Relaxed structures from a DFT study of these cases:
- the reaction O-H* + Ru(tmm)(CO)3 → O-Ru(CO)3(tmm·H)* (Ru(tmm)(CO)3 = tricarbonyl(trimethylenemethane)ruthenium) at a full inhibitor layer of acetylacetone (enol) (bound by Hacac + OH* → C5H7O2* + H2O; 3.3 per nm²), less one molecule per cell, on amorphous HfO2 with 6.7 OH per nm²
- the reaction [C5H7O2]* + Ru(tmm)(CO)3 → [C5H7O2]Ru(tmm)(CO)2* + CO (Ru(tmm)(CO)3 = tricarbonyl(trimethylenemethane)ruthenium) at a full inhibitor layer of acetylacetone (enol) (bound by Hacac + OH* → C5H7O2* + H2O; 3.3 per nm²), less one molecule per cell, on amorphous HfO2 with 6.7 OH per nm²
- tricarbonyl(trimethylenemethane)ruthenium adsorbed on a full inhibitor layer of acetylacetone (enol) (bound by Hacac + OH* → C5H7O2* + H2O; 3.3 per nm²), less one molecule per cell, on amorphous HfO2 with 6.7 OH per nm²
- the reaction Ru(tmm)(CO)3 → Ru(tmm)(CO)2* + CO (Ru(tmm)(CO)3 = tricarbonyl(trimethylenemethane)ruthenium) at a full inhibitor layer of acetylacetone (enol) (bound by Hacac + OH* → C5H7O2* + H2O; 3.3 per nm²), less one molecule per cell, on amorphous HfO2 with 6.7 OH per nm²
- tricarbonyl(trimethylenemethane)ruthenium adsorbed on a full inhibitor layer of acetylacetone (enol) (bound by Hacac + OH* → C5H7O2* + H2O; 3.3 per nm²) on amorphous HfO2 with 6.7 OH per nm²
- the reaction [C5H7O2]* + Ru(tmm)(CO)3 → [C5H7O2]Ru(tmm)(CO)2* + CO (Ru(tmm)(CO)3 = tricarbonyl(trimethylenemethane)ruthenium) at a full inhibitor layer of acetylacetone (enol) (bound by Hacac + OH* → C5H7O2* + H2O; 3.3 per nm²) on amorphous HfO2 with 6.7 OH per nm²
- the reaction O-H* + Ru(tmm)(CO)3 → O-Ru(CO)3(tmm·H)* (Ru(tmm)(CO)3 = tricarbonyl(trimethylenemethane)ruthenium) at a full inhibitor layer of acetylacetone (enol) (bound by Hacac + OH* → C5H7O2* + H2O; 3.3 per nm²) on amorphous HfO2 with 6.7 OH per nm²
- the reaction Ru(tmm)(CO)3 → Ru(tmm)(CO)2* + CO (Ru(tmm)(CO)3 = tricarbonyl(trimethylenemethane)ruthenium) at a full inhibitor layer of acetylacetone (enol) (bound by Hacac + OH* → C5H7O2* + H2O; 3.3 per nm²) on amorphous HfO2 with 6.7 OH per nm²

They can include metastable forms and reference structures, such as a clean host or a free molecule. Learned potentials proposed many of the starting structures, and made any amorphous part.

A slab (C27H44Hf28O70Ru), relaxed in r2SCAN+rVV10 with the first 49 atoms held:
170
Lattice="11.0452 0 0 -0.3012 10.8186 0 0 0 32.5" pbc="T T F"
H 3.936 6.808 6
O 4.147 7.473 6.655
H 0.503 1.544 7.021
H 2.618 3.776 7.005
O 1.034 0.885 7.479
O 1.971 3.436 7.627
H 6.892 8.544 7.691
O 1.544 9.102 7.869
O 9.528 8.735 8.066
Hf 3.057 7.979 8.209
H 4.377 10.627 8.22
O 2.018 6.307 8.3
O 4.565 9.685 8.312
O 6.901 8.257 8.61
Hf -0.088 9.996 8.559
O 10.165 4.413 8.75
Hf 2.333 1.742 8.914
O 4.261 1.958 8.916
Hf 1.026 4.792 8.981
H 6.879 6.044 8.958
O 9.872 0.572 9.287
O 6.962 5.309 9.578
O 7.571 2.533 9.751
Hf 8.725 8.243 9.782
O 1.72 0.124 9.932
Hf 5.617 9.168 10.042
O 1.548 3.061 10.13
Hf 8.717 4.309 10.109
O 3.958 7.954 10.117
Hf 5.618 2.347 10.356
O 9.403 6.454 10.389
O 10.53 9.066 10.431
O 5.564 0.263 10.567
Hf 8.797 1.012 10.78
O 7.66 9.826 10.836
O 0.983 5.385 10.872
O 5.046 4.194 10.951
O 6.887 7.56 10.973
O 9.74 2.813 11.216
Hf 6.206 5.764 11.69
O 1.466 8.172 11.661
Hf 0.733 10.249 11.7
Hf -0.152 6.857 11.828
Hf 0.517 3.438 11.92
O 7.726 4.499 11.956
O 4.279 2.079 12.061
O 6.846 1.814 12.203
Hf 3.387 7.977 12.179
O 5.192 9.052 12.168
O 9.986 0.18 12.238
O 1.018 1.499 12.36
O 4.183 6.152 12.371
O 10.279 5.048 12.573
O 2.797 10.193 12.605
Hf 5.175 0.313 12.69
Hf 4.038 3.957 12.792
O 9.398 8.115 12.777
Hf 7.347 8.696 12.786
O 2.044 4.133 13.151
O 6.779 6.867 13.493
Hf 7.41 3.174 13.604
O 5.779 4.326 13.611
O 6.664 10.449 13.595
O 0.44 9.908 13.707
O 0.407 6.863 13.891
Hf 10.731 1.07 13.965
O -0.071 3.153 14.156
O 8.817 1.75 14.306
O 3.007 8.12 14.274
Hf 10.25 5.133 14.548
O 4.379 0.213 14.643
O 3.782 2.814 14.576
O 8.288 4.753 14.706
Hf 10.113 8.596 14.696
Hf 2.222 10.126 14.704
O 7.936 8.696 14.878
Hf 1.862 3.338 15.035
O 1.5 1.239 15.079
O 6.507 1.86 15.158
H 4.97 6.651 15.225
Hf 7.901 0.184 15.295
O 3.224 5.309 15.299
O 9.617 10.5 15.324
Hf 7.503 6.637 15.431
Hf 1.847 6.857 15.372
O 9.564 6.813 15.571
O 0.775 4.983 15.824
O 0.954 8.66 15.845
Hf 4.713 1.763 15.973
O 5.465 6.485 16.046
O 6.064 10.298 16.619
H 6.379 3.974 16.735
O 5.441 3.697 16.767
O 3.139 0.201 16.85
O 2.967 3.157 16.907
Hf 4.071 5.141 17.076
O 7.562 5.153 17.067
H 0.46 0.43 17.3
O 2.761 6.861 17.286
O 7.86 7.773 17.35
O 8.555 0.849 17.36
H 0.745 9.659 17.638
H 4.016 9.267 17.668
H 2.565 2.965 17.764
C 2.474 0.37 17.943
H 5.234 8.027 17.878
C 6.004 9.961 17.855
H 2.561 7.429 18.031
C 0.782 10.686 18.006
O 5.09 1.562 18.142
H 8.787 3.026 18.086
C 8.265 5.063 18.119
C 8.721 7.442 18.218
C 4.92 9.017 18.218
H 9.572 9.392 18.232
C 8.25 0.463 18.528
C 8.979 6.135 18.636
O 5.315 5.902 18.739
C 8.305 3.729 18.769
C 6.888 10.423 18.821
H 7.286 3.356 18.911
O 2.962 4.64 18.925
C 9.489 8.535 18.894
H 0.372 10.769 19.011
C 3.013 0.994 19.072
C 4.326 1.487 19.139
H 10.482 8.181 19.171
H 9.951 1.51 19.339
H 4.727 8.991 19.291
H 9.663 5.973 19.459
C 9.103 0.925 19.685
H 8.84 3.752 19.717
H 8.965 8.845 19.801
H 6.737 10.115 19.848
O 2.024 8.387 19.859
H 2.402 1.032 19.963
C 5.154 6.141 19.971
C 2.963 5.051 20.126
H 6.647 7.654 20.07
H 9.468 0.06 20.241
H 8.513 1.524 20.381
C 4.884 1.967 20.448
H 5.126 3.03 20.358
H 0.875 5.134 20.463
H 5.818 1.435 20.643
C 4.004 5.785 20.693
C 6.285 6.826 20.681
H 7.122 6.13 20.776
H 1.608 3.607 20.91
C 1.754 4.689 20.937
C 1.613 8.769 20.854
H 4.193 1.823 21.279
H 3.947 6.048 21.74
H 6 7.177 21.673
O 0.484 1.394 21.904
H 1.821 5.026 21.97
C 0.768 0.303 22.109
O 9.284 8.035 22.458
C 10.313 8.537 22.473
Ru 0.999 9.347 22.572
H 3.835 9.452 22.851
H 2.811 7.245 23.225
C 3.01 9.896 23.394
H 3.413 0.126 23.642
C 2.005 7.733 23.756
C 2.209 9.064 24.239
H 1.317 7.085 24.284
C 1.047 9.692 24.786
H 1.101 10.737 25.066
H 0.339 9.087 25.338

A slab (C27H44Hf28O70Ru), relaxed in r2SCAN+rVV10 with the first 49 atoms held:
170
Lattice="11.0452 0 0 -0.3012 10.8186 0 0 0 32.5" pbc="T T F"
H 3.936 6.808 6
O 4.147 7.473 6.655
H 0.503 1.544 7.021
H 2.618 3.776 7.005
O 1.034 0.885 7.479
O 1.971 3.436 7.627
H 6.892 8.544 7.691
O 1.544 9.102 7.869
O 9.528 8.735 8.066
Hf 3.057 7.979 8.209
H 4.377 10.627 8.22
O 2.018 6.307 8.3
O 4.565 9.685 8.312
O 6.901 8.257 8.61
Hf -0.088 9.996 8.559
O 10.165 4.413 8.75
Hf 2.333 1.742 8.914
O 4.261 1.958 8.916
Hf 1.026 4.792 8.981
H 6.879 6.044 8.958
O 9.872 0.572 9.287
O 6.962 5.309 9.578
O 7.571 2.533 9.751
Hf 8.725 8.243 9.782
O 1.72 0.124 9.932
Hf 5.617 9.168 10.042
O 1.548 3.061 10.13
Hf 8.717 4.309 10.109
O 3.958 7.954 10.117
Hf 5.618 2.347 10.356
O 9.403 6.454 10.389
O 10.53 9.066 10.431
O 5.564 0.263 10.567
Hf 8.797 1.012 10.78
O 7.66 9.826 10.836
O 0.983 5.385 10.872
O 5.046 4.194 10.951
O 6.887 7.56 10.973
O 9.74 2.813 11.216
Hf 6.206 5.764 11.69
O 1.466 8.172 11.661
Hf 0.733 10.249 11.7
Hf -0.152 6.857 11.828
Hf 0.517 3.438 11.92
O 7.726 4.499 11.956
O 4.279 2.079 12.061
O 6.846 1.814 12.203
Hf 3.387 7.977 12.179
O 5.192 9.052 12.168
O 9.985 0.181 12.238
O 1.018 1.499 12.36
O 4.184 6.153 12.37
O 10.278 5.048 12.572
O 2.797 10.192 12.605
Hf 5.177 0.313 12.69
Hf 4.038 3.958 12.792
O 9.398 8.116 12.779
Hf 7.347 8.695 12.788
O 2.044 4.134 13.15
O 6.781 6.867 13.496
Hf 7.411 3.174 13.605
O 5.779 4.325 13.61
O 6.665 10.447 13.596
O 0.44 9.908 13.707
O 0.407 6.862 13.89
Hf 10.729 1.069 13.964
O -0.073 3.152 14.154
O 8.816 1.749 14.308
O 3.008 8.12 14.275
Hf 10.248 5.132 14.547
O 4.379 0.213 14.642
O 3.781 2.814 14.571
O 8.288 4.753 14.709
Hf 10.114 8.597 14.698
Hf 2.222 10.124 14.703
O 7.935 8.695 14.883
Hf 1.86 3.335 15.032
O 1.498 1.239 15.08
O 6.507 1.858 15.16
H 4.972 6.672 15.231
Hf 7.901 0.181 15.299
O 3.229 5.314 15.294
O 9.617 10.499 15.322
Hf 7.505 6.644 15.436
Hf 1.846 6.855 15.37
O 9.565 6.812 15.57
O 0.776 4.98 15.821
O 0.954 8.658 15.842
Hf 4.71 1.764 15.969
O 5.465 6.498 16.051
O 6.068 10.288 16.625
H 6.381 3.976 16.731
O 3.135 0.192 16.847
O 5.443 3.701 16.763
O 2.97 3.155 16.899
Hf 4.074 5.146 17.071
O 7.561 5.168 17.068
H 0.454 0.369 17.316
O 2.75 6.853 17.289
O 8.562 0.837 17.362
O 7.882 7.784 17.368
H 4.016 9.257 17.669
H 0.769 9.613 17.675
H 2.57 2.964 17.757
C 2.475 0.354 17.943
H 5.237 8.03 17.92
C 6.001 9.967 17.865
H 8.821 3.024 18.002
H 2.509 7.386 18.047
C 0.792 10.647 18.025
O 5.086 1.561 18.131
C 8.298 5.062 18.096
C 8.729 7.443 18.245
C 4.915 9.025 18.234
H 9.579 9.391 18.343
C 8.251 0.465 18.533
C 9.013 6.128 18.62
C 8.366 3.716 18.715
O 5.306 5.912 18.739
C 6.88 10.439 18.831
H 7.354 3.339 18.893
O 2.972 4.62 18.92
C 9.447 8.527 18.989
H 0.392 10.737 19.033
C 3.013 0.993 19.065
C 4.322 1.495 19.129
H 9.957 1.51 19.33
H 10.415 8.174 19.344
H 4.713 9.022 19.306
H 9.709 5.952 19.431
H 8.937 3.723 19.641
C 9.108 0.934 19.688
O 1.866 8.225 19.916
H 8.85 8.834 19.852
H 6.718 10.148 19.862
H 2.399 1.04 19.952
C 5.159 6.116 19.978
C 3.005 4.96 20.142
H 6.586 7.689 20.097
H 9.469 0.077 20.257
H 5.139 3.049 20.318
H 8.518 1.546 20.372
C 4.881 1.993 20.429
H 5.807 1.451 20.64
H 1.554 3.501 20.687
H 0.978 5.159 20.732
C 4.039 5.7 20.715
H 7.148 6.157 20.718
C 6.28 6.821 20.684
C 1.833 4.516 20.968
C 2.038 8.669 20.955
H 4.187 1.878 21.262
H 6.01 7.121 21.696
H 4 5.926 21.771
H 2.028 4.56 22.038
O 1.388 1.303 22.36
O 5.265 9.997 22.351
C 1.871 0.268 22.451
C 4.148 9.776 22.474
Ru 2.3 9.345 22.726
H 0.033 7.655 23.097
H 2.209 6.537 23.195
C 0.457 8.478 23.659
C 2.597 7.377 23.756
H -0.244 9.221 24.017
H 3.58 7.25 24.192
C 1.669 8.263 24.387
C 2.248 9.434 24.967
H 3.224 9.358 25.43
H 1.593 10.201 25.36

A slab (C27H44Hf28O70Ru), relaxed in r2SCAN+rVV10 with the first 49 atoms held:
170
Lattice="11.0452 0 0 -0.3012 10.8186 0 0 0 32.5" pbc="T T F"
H 3.936 6.808 6
O 4.147 7.473 6.655
H 0.503 1.544 7.021
H 2.618 3.776 7.005
O 1.034 0.885 7.479
O 1.971 3.436 7.627
H 6.892 8.544 7.691
O 1.544 9.102 7.869
O 9.528 8.735 8.066
Hf 3.057 7.979 8.209
H 4.377 10.627 8.22
O 2.018 6.307 8.3
O 4.565 9.685 8.312
O 6.901 8.257 8.61
Hf -0.088 9.996 8.559
O 10.165 4.413 8.75
Hf 2.333 1.742 8.914
O 4.261 1.958 8.916
Hf 1.026 4.792 8.981
H 6.879 6.044 8.958
O 9.872 0.572 9.287
O 6.962 5.309 9.578
O 7.571 2.533 9.751
Hf 8.725 8.243 9.782
O 1.72 0.124 9.932
Hf 5.617 9.168 10.042
O 1.548 3.061 10.13
Hf 8.717 4.309 10.109
O 3.958 7.954 10.117
Hf 5.618 2.347 10.356
O 9.403 6.454 10.389
O 10.53 9.066 10.431
O 5.564 0.263 10.567
Hf 8.797 1.012 10.78
O 7.66 9.826 10.836
O 0.983 5.385 10.872
O 5.046 4.194 10.951
O 6.887 7.56 10.973
O 9.74 2.813 11.216
Hf 6.206 5.764 11.69
O 1.466 8.172 11.661
Hf 0.733 10.249 11.7
Hf -0.152 6.857 11.828
Hf 0.517 3.438 11.92
O 7.726 4.499 11.956
O 4.279 2.079 12.061
O 6.846 1.814 12.203
Hf 3.387 7.977 12.179
O 5.192 9.052 12.168
O 9.985 0.18 12.239
O 1.018 1.499 12.36
O 4.183 6.153 12.371
O 10.279 5.049 12.573
O 2.796 10.191 12.605
Hf 5.177 0.313 12.69
Hf 4.037 3.957 12.791
O 9.4 8.115 12.777
Hf 7.347 8.696 12.786
O 2.044 4.135 13.151
O 6.781 6.868 13.494
Hf 7.409 3.174 13.604
O 5.779 4.327 13.609
O 6.663 10.448 13.594
O 0.439 9.908 13.707
O 0.41 6.863 13.893
Hf 10.729 1.07 13.965
O -0.072 3.152 14.155
O 8.816 1.75 14.306
O 3.004 8.12 14.277
Hf 10.249 5.133 14.547
O 4.376 0.216 14.64
O 3.782 2.818 14.574
O 8.287 4.753 14.708
Hf 10.112 8.598 14.697
Hf 2.221 10.126 14.702
O 7.937 8.698 14.876
Hf 1.861 3.338 15.035
O 1.499 1.239 15.08
O 6.505 1.86 15.153
H 4.973 6.634 15.213
Hf 7.899 0.183 15.295
O 3.222 5.315 15.307
O 9.617 10.501 15.327
Hf 7.503 6.64 15.433
Hf 1.843 6.857 15.377
O 9.565 6.814 15.569
O 0.773 4.981 15.824
O 0.956 8.662 15.849
Hf 4.712 1.765 15.969
O 5.464 6.486 16.04
O 6.048 10.291 16.606
H 6.388 3.973 16.737
O 5.449 3.698 16.763
O 3.143 0.205 16.85
O 2.971 3.154 16.9
Hf 4.082 5.14 17.08
O 7.569 5.159 17.071
H 0.472 0.373 17.3
O 2.737 6.839 17.312
O 7.862 7.78 17.344
O 8.529 0.846 17.36
H 3.999 9.255 17.63
H 0.779 9.625 17.683
H 2.578 2.973 17.763
C 5.981 9.953 17.841
C 2.486 0.365 17.948
H 5.216 8.018 17.867
H 2.575 7.431 18.047
C 0.801 10.662 18.025
O 5.097 1.567 18.137
H 8.814 3.035 18.069
C 8.286 5.073 18.114
C 8.727 7.455 18.212
C 4.894 9.008 18.197
H 9.564 9.41 18.225
C 8.22 0.457 18.526
C 8.997 6.15 18.626
O 5.322 5.939 18.72
C 8.342 3.739 18.76
C 6.861 10.412 18.812
H 7.326 3.364 18.917
O 3.032 4.578 18.939
C 9.479 8.556 18.891
H 0.386 10.764 19.026
C 3.03 0.986 19.077
C 4.342 1.487 19.139
H 10.471 8.217 19.19
H 9.925 1.491 19.339
H 4.688 8.985 19.268
H 9.688 5.991 19.444
C 9.066 0.923 19.685
H 8.89 3.76 19.7
H 8.941 8.866 19.789
H 6.708 10.1 19.838
H 2.42 1.024 19.968
C 5.2 6.126 19.966
H 6.669 7.666 19.998
H 2.039 9.218 20.063
C 3.102 4.88 20.172
H 9.412 0.063 20.26
H 5.254 2.984 20.337
H 8.477 1.543 20.364
C 4.912 1.952 20.447
H 1.221 7.618 20.486
H 5.789 1.343 20.679
H 1.055 4.827 20.743
C 4.124 5.644 20.728
C 6.299 6.88 20.654
H 1.864 3.281 20.817
H 7.139 6.204 20.835
C 1.765 8.494 20.822
C 1.994 4.343 21.027
H 4.196 1.896 21.267
H 5.974 7.294 21.609
O 0.458 1.408 21.726
H 3.446 10.345 21.716
H 4.104 5.851 21.788
C 2.577 8.382 21.991
C 0.733 0.345 22.055
H 2.171 4.487 22.091
O 9.192 8.147 22.454
C 3.145 9.609 22.453
C 10.22 8.642 22.551
H 1.504 6.646 22.721
Ru 0.914 9.427 22.688
C 2.05 7.533 23.015
H 3.683 9.618 23.393
H 2.559 7.488 23.97
C 0.818 9.898 24.538
O 0.791 10.152 25.653

A slab (C27H44Hf28O70Ru), relaxed in r2SCAN+rVV10 with the first 49 atoms held:
170
Lattice="11.0452 0 0 -0.3012 10.8186 0 0 0 32.5" pbc="T T F"
H 3.936 6.808 6
O 4.147 7.473 6.655
H 0.503 1.544 7.021
H 2.618 3.776 7.005
O 1.034 0.885 7.479
O 1.971 3.436 7.627
H 6.892 8.544 7.691
O 1.544 9.102 7.869
O 9.528 8.735 8.066
Hf 3.057 7.979 8.209
H 4.377 10.627 8.22
O 2.018 6.307 8.3
O 4.565 9.685 8.312
O 6.901 8.257 8.61
Hf -0.088 9.996 8.559
O 10.165 4.413 8.75
Hf 2.333 1.742 8.914
O 4.261 1.958 8.916
Hf 1.026 4.792 8.981
H 6.879 6.044 8.958
O 9.872 0.572 9.287
O 6.962 5.309 9.578
O 7.571 2.533 9.751
Hf 8.725 8.243 9.782
O 1.72 0.124 9.932
Hf 5.617 9.168 10.042
O 1.548 3.061 10.13
Hf 8.717 4.309 10.109
O 3.958 7.954 10.117
Hf 5.618 2.347 10.356
O 9.403 6.454 10.389
O 10.53 9.066 10.431
O 5.564 0.263 10.567
Hf 8.797 1.012 10.78
O 7.66 9.826 10.836
O 0.983 5.385 10.872
O 5.046 4.194 10.951
O 6.887 7.56 10.973
O 9.74 2.813 11.216
Hf 6.206 5.764 11.69
O 1.466 8.172 11.661
Hf 0.733 10.249 11.7
Hf -0.152 6.857 11.828
Hf 0.517 3.438 11.92
O 7.726 4.499 11.956
O 4.279 2.079 12.061
O 6.846 1.814 12.203
Hf 3.387 7.977 12.179
O 5.192 9.052 12.168
O 9.969 0.188 12.238
O 1.012 1.504 12.377
O 4.153 6.124 12.373
Hf 5.221 0.305 12.643
O 10.293 5.041 12.554
O 2.78 10.157 12.563
Hf 4.031 3.952 12.774
O 9.391 8.115 12.763
Hf 7.339 8.671 12.801
O 2.063 4.078 13.244
O 6.808 6.848 13.453
Hf 7.427 3.204 13.609
O 5.757 4.287 13.6
O 6.64 10.451 13.609
O 0.405 9.929 13.686
O 0.432 6.887 13.886
Hf 10.692 1.06 13.964
O 10.929 3.137 14.18
O 8.776 1.712 14.297
O 2.974 8.123 14.318
O 4.314 0.279 14.526
Hf 10.282 5.174 14.517
O 8.318 4.781 14.597
Hf 2.193 10.065 14.648
Hf 10.089 8.592 14.685
O 3.786 3.031 14.88
O 7.93 8.707 14.878
O 1.461 1.209 15.122
Hf 1.785 3.216 15.135
O 6.505 1.948 15.192
Hf 7.894 0.158 15.305
O 9.6 10.51 15.362
Hf 7.476 6.59 15.464
O 9.632 6.833 15.578
Hf 1.784 6.937 15.581
O 0.893 4.999 15.692
O 0.937 8.772 15.8
Hf 4.744 1.636 15.883
O 5.713 6.34 16.128
H 4.761 6.144 16.308
O 5.819 10.326 16.423
O 3.193 6.011 16.689
O 3.189 0.146 16.779
O 8.096 5.064 16.992
H 3.903 8.819 17.065
O 2.301 3.395 17.253
O 8.225 0.797 17.392
O 7.851 7.79 17.373
H 0.335 10.63 17.427
H 5.243 7.822 17.527
O 1.097 6.851 17.637
C 5.668 9.864 17.621
H 10.662 3.904 17.761
C 4.711 8.748 17.788
H 2.098 2.698 17.891
H 9.145 3.011 17.856
C 8.951 5.139 17.906
H 0.159 6.936 17.862
C 2.661 0.132 17.953
O 4.943 2 17.959
H 1.144 9.2 18.006
C 1.056 10.277 18.17
C 9.68 3.874 18.251
C 8.719 7.57 18.271
Hf 2.31 5.306 18.372
H 6.282 5.545 18.367
H 9.398 9.585 18.378
C 7.743 0.465 18.52
C 9.276 6.327 18.576
C 6.386 10.383 18.694
H 4.326 8.668 18.801
C 4.382 1.571 19.023
C 3.276 0.732 19.051
C 9.226 8.75 19.059
H 5.404 4.303 19.236
H 0.695 10.461 19.18
H 9.861 3.78 19.322
H 7.162 4.287 19.256
C 6.283 4.935 19.266
H 9.996 6.279 19.374
H 6.322 7.614 19.466
H 9.487 0.989 19.627
O 3.692 5.631 19.628
H 10.151 8.509 19.583
C 8.403 1.059 19.732
O 1.601 3.555 19.66
H 6.133 10.059 19.695
H 8.161 2.123 19.789
H 8.477 9.066 19.788
H 2.83 0.547 20.014
O 1.052 6.175 20.071
C 4.885 2.078 20.338
H 5.95 2.288 20.282
C 6.318 7.16 20.447
H 0.658 1.297 20.457
C 6.332 5.748 20.51
H 4.361 3.014 20.564
H 8.084 0.574 20.654
C 0.959 3.391 20.744
O 2.469 8.84 20.846
C 3.155 7.939 20.992
H 4.678 1.367 21.137
C 0.472 5.764 21.116
H 6.79 7.74 21.234
C 0.856 1.988 21.275
Ru 4.349 6.493 21.384
C 0.362 4.416 21.475
H 9.887 7.045 21.585
H 1.814 1.703 21.72
H 6.023 4.047 21.781
C 6.152 5.121 21.759
H 0.084 1.894 22.036
C -0.173 6.802 21.997
H 0.415 7.719 21.994
H 10.89 4.165 22.391
C 3.257 5.427 22.548
H 6.583 5.547 22.658
C 4.957 7.414 22.892
H 10.734 6.443 23.016
O 2.802 4.822 23.405
O 5.326 8.012 23.8

A slab (C27H44Hf28O70Ru), relaxed in r2SCAN+rVV10 with the first 49 atoms held:
170
Lattice="11.0452 0 0 -0.3012 10.8186 0 0 0 32.5" pbc="T T F"
H 3.936 6.808 6
O 4.147 7.473 6.655
H 0.503 1.544 7.021
H 2.618 3.776 7.005
O 1.034 0.885 7.479
O 1.971 3.436 7.627
H 6.892 8.544 7.691
O 1.544 9.102 7.869
O 9.528 8.735 8.066
Hf 3.057 7.979 8.209
H 4.377 10.627 8.22
O 2.018 6.307 8.3
O 4.565 9.685 8.312
O 6.901 8.257 8.61
Hf -0.088 9.996 8.559
O 10.165 4.413 8.75
Hf 2.333 1.742 8.914
O 4.261 1.958 8.916
Hf 1.026 4.792 8.981
H 6.879 6.044 8.958
O 9.872 0.572 9.287
O 6.962 5.309 9.578
O 7.571 2.533 9.751
Hf 8.725 8.243 9.782
O 1.72 0.124 9.932
Hf 5.617 9.168 10.042
O 1.548 3.061 10.13
Hf 8.717 4.309 10.109
O 3.958 7.954 10.117
Hf 5.618 2.347 10.356
O 9.403 6.454 10.389
O 10.53 9.066 10.431
O 5.564 0.263 10.567
Hf 8.797 1.012 10.78
O 7.66 9.826 10.836
O 0.983 5.385 10.872
O 5.046 4.194 10.951
O 6.887 7.56 10.973
O 9.74 2.813 11.216
Hf 6.206 5.764 11.69
O 1.466 8.172 11.661
Hf 0.733 10.249 11.7
Hf -0.152 6.857 11.828
Hf 0.517 3.438 11.92
O 7.726 4.499 11.956
O 4.279 2.079 12.061
O 6.846 1.814 12.203
Hf 3.387 7.977 12.179
O 5.192 9.052 12.168
O 9.968 0.188 12.238
O 1.011 1.504 12.377
O 4.153 6.124 12.373
Hf 5.222 0.305 12.643
O 10.293 5.041 12.554
O 2.779 10.157 12.563
Hf 4.032 3.952 12.774
O 9.391 8.115 12.764
Hf 7.339 8.671 12.801
O 2.063 4.078 13.244
O 6.808 6.849 13.453
Hf 7.427 3.204 13.61
O 5.757 4.287 13.6
O 6.64 10.451 13.609
O 0.405 9.929 13.686
O 0.432 6.888 13.886
Hf 10.691 1.059 13.965
O 10.929 3.137 14.18
O 8.775 1.712 14.299
O 2.974 8.123 14.317
O 4.314 0.28 14.527
Hf 10.282 5.174 14.517
O 8.318 4.781 14.597
Hf 2.193 10.065 14.648
Hf 10.09 8.592 14.685
O 3.786 3.032 14.879
O 7.93 8.707 14.878
O 1.461 1.209 15.122
Hf 1.785 3.216 15.135
O 6.504 1.947 15.193
Hf 7.894 0.157 15.306
O 9.6 10.51 15.363
Hf 7.476 6.591 15.464
O 9.632 6.832 15.579
Hf 1.783 6.938 15.58
O 0.895 4.998 15.691
O 0.937 8.772 15.8
Hf 4.742 1.638 15.882
O 5.713 6.344 16.126
H 4.76 6.149 16.307
O 5.818 10.32 16.424
O 3.193 6.015 16.689
O 3.189 0.146 16.779
O 8.093 5.064 16.993
H 3.903 8.815 17.064
O 2.305 3.396 17.252
O 8.223 0.794 17.393
O 7.852 7.792 17.375
H 0.335 10.623 17.43
H 5.239 7.819 17.535
O 1.093 6.849 17.633
C 5.667 9.861 17.621
H 10.657 3.903 17.76
C 4.708 8.747 17.79
H 2.098 2.702 17.892
H 9.14 3.01 17.857
C 8.946 5.138 17.907
H 0.154 6.934 17.859
C 2.662 0.131 17.954
O 4.944 1.999 17.958
H 1.149 9.196 18.011
C 1.058 10.273 18.174
C 9.676 3.873 18.251
C 8.716 7.569 18.276
Hf 2.31 5.309 18.371
H 6.283 5.545 18.368
H 9.399 9.582 18.39
C 7.74 0.463 18.521
C 9.271 6.325 18.58
C 6.383 10.381 18.695
H 4.318 8.672 18.802
C 4.382 1.572 19.023
C 3.276 0.732 19.051
C 9.221 8.746 19.068
H 5.395 4.307 19.231
H 0.698 10.458 19.183
H 9.858 3.778 19.323
H 7.152 4.28 19.257
C 6.277 4.934 19.265
H 9.988 6.275 19.38
H 6.318 7.611 19.467
H 9.485 0.991 19.625
O 3.688 5.636 19.631
H 10.142 8.501 19.597
C 8.401 1.057 19.732
O 1.599 3.563 19.657
H 6.13 10.058 19.696
H 8.155 2.12 19.792
H 8.469 9.062 19.794
H 2.831 0.547 20.015
O 1.054 6.185 20.066
C 4.886 2.078 20.337
H 5.949 2.294 20.28
C 6.315 7.157 20.448
H 0.65 1.31 20.459
C 6.327 5.745 20.51
H 4.357 3.011 20.567
H 8.085 0.569 20.654
C 0.961 3.403 20.745
O 2.471 8.85 20.865
C 3.153 7.944 21.004
H 4.685 1.363 21.135
C 0.475 5.776 21.111
H 6.79 7.738 21.233
C 0.859 2 21.276
Ru 4.344 6.495 21.388
C 0.367 4.429 21.476
H 1.82 1.71 21.71
H 9.82 6.916 21.688
H 6.014 4.044 21.78
C 6.145 5.118 21.759
H 0.303 7.78 21.856
H 0.094 1.908 22.045
C -0.177 6.813 21.989
H 10.898 4.181 22.394
C 3.25 5.435 22.556
H 6.577 5.542 22.658
C 4.96 7.415 22.892
H -0.161 6.521 23.039
O 2.796 4.841 23.421
O 5.326 8.014 23.801
